Relaxed structures: Si0.5625Ge0.4375/Si0.90625Sn0.09375 on Si(110)

Each layer is strained to the substrate's lattice, and an alloy is one quasirandom cell.

A superlattice of the two layers (Ge28Si94Sn6), relaxed in r2SCAN:
128
Lattice="7.682 0 0 0 10.864 0 0 0 31.5399" pbc="T T T"
Si 0.003 0.116 1.004
Ge 3.854 0.07 0.954
Si 5.813 3.949 0.994
Si 1.869 4.01 0.994
Si 7.665 5.376 0.984
Ge 5.826 9.507 1.029
Ge 3.854 5.256 1.116
Si 1.88 9.648 1.096
Si 3.874 1.386 2.944
Si 7.664 6.733 2.923
Si 7.65 1.324 3.011
Ge 1.892 2.696 2.984
Si 5.79 2.694 2.973
Ge 3.862 6.796 2.973
Si 5.81 8.138 2.98
Ge 1.873 8.167 2.951
Ge 3.849 0.025 4.897
Ge 5.797 4.058 4.939
Si 0.027 5.454 4.901
Si 7.675 0.034 4.966
Si 1.886 4.064 4.951
Ge 3.813 5.435 4.969
Ge 1.887 9.494 4.985
Ge 5.798 9.469 4.956
Si 0.002 1.353 6.917
Ge 3.84 1.408 6.9
Si 5.806 2.73 6.929
Si 1.875 2.751 6.903
Ge 0.007 6.761 6.912
Ge 3.835 6.819 6.947
Si 5.777 8.149 6.925
Si 1.905 8.18 6.963
Si 0.02 0.039 8.876
Ge 3.823 0.014 8.899
Si 5.8 4.029 8.881
Si 1.883 4.053 8.859
Ge 3.846 5.378 8.885
Si 7.677 5.41 8.894
Si 1.884 9.521 8.871
Ge 5.803 9.485 8.886
Si 7.667 1.33 10.841
Si 3.858 1.386 10.842
Ge 1.903 2.73 10.849
Si 5.781 2.698 10.818
Si 7.667 6.727 10.841
Ge 3.855 6.786 10.85
Si 5.806 8.12 10.843
Ge 1.872 8.159 10.823
Ge 3.856 0.04 12.799
Si 7.667 0.066 12.82
Ge 5.8 4.02 12.818
Si 1.884 4.052 12.844
Si 0.018 5.439 12.807
Ge 3.822 5.407 12.833
Ge 1.883 9.526 12.83
Ge 5.801 9.482 12.797
Si 7.675 1.344 14.799
Ge 3.844 1.375 14.835
Si 1.882 2.726 14.789
Si 5.796 2.729 14.831
Ge 0 6.785 14.793
Ge 3.841 6.816 14.799
Si 1.913 8.186 14.792
Si 5.769 8.185 14.783
Si 1.916 4.072 16.71
Si 5.764 4.1 16.741
Si 3.822 5.418 16.72
Si 1.916 9.495 16.728
Si 5.761 9.501 16.714
Si 0.004 10.85 16.732
Si 0.017 5.421 16.761
Si 3.833 10.847 16.788
Si 5.76 8.043 18.55
Si 0.006 1.404 18.609
Si 1.908 2.746 18.643
Si 5.769 2.716 18.637
Si 3.815 6.748 18.637
Si 3.831 1.403 18.672
Si 0.018 6.755 18.695
Si 1.915 8.155 18.656
Si 3.853 5.299 20.48
Si 1.903 9.656 20.468
Si 3.759 0.15 20.643
Si 0.083 0.191 20.592
Si 1.893 4.032 20.629
Si 5.778 3.99 20.604
Si 7.654 5.405 20.647
Sn 5.782 9.512 20.616
Si 0.018 1.382 22.636
Si 5.758 2.722 22.624
Si 1.92 2.752 22.642
Sn 3.918 6.647 22.604
Si 7.608 6.654 22.649
Sn 1.813 8.29 22.579
Si 3.82 1.378 22.651
Si 5.882 8.154 22.741
Si 3.862 0.035 24.616
Si 7.672 0.058 24.628
Si 1.897 4.03 24.616
Si 5.776 4.02 24.625
Si 0.003 5.391 24.622
Si 5.785 9.519 24.621
Si 3.829 5.3 24.715
Si 1.913 9.614 24.717
Si 3.847 1.401 26.545
Si 7.675 1.397 26.549
Si 1.9 2.717 26.548
Si 0.013 6.762 26.549
Si 3.822 6.757 26.534
Si 5.76 8.063 26.459
Si 5.779 2.709 26.562
Si 1.917 8.162 26.556
Si 3.847 5.326 28.391
Si 1.908 9.622 28.4
Si 3.756 0.135 28.513
Si 0.09 0.157 28.509
Si 1.896 4.044 28.508
Si 5.777 4.024 28.496
Si 7.664 5.417 28.512
Sn 5.78 9.496 28.554
Si 0.026 1.392 30.525
Si 3.817 1.411 30.49
Si 5.768 2.723 30.495
Si 1.914 2.776 30.527
Sn 3.911 6.645 30.53
Si 7.617 6.626 30.54
Sn 1.804 8.284 30.531
Si 5.894 8.114 30.66
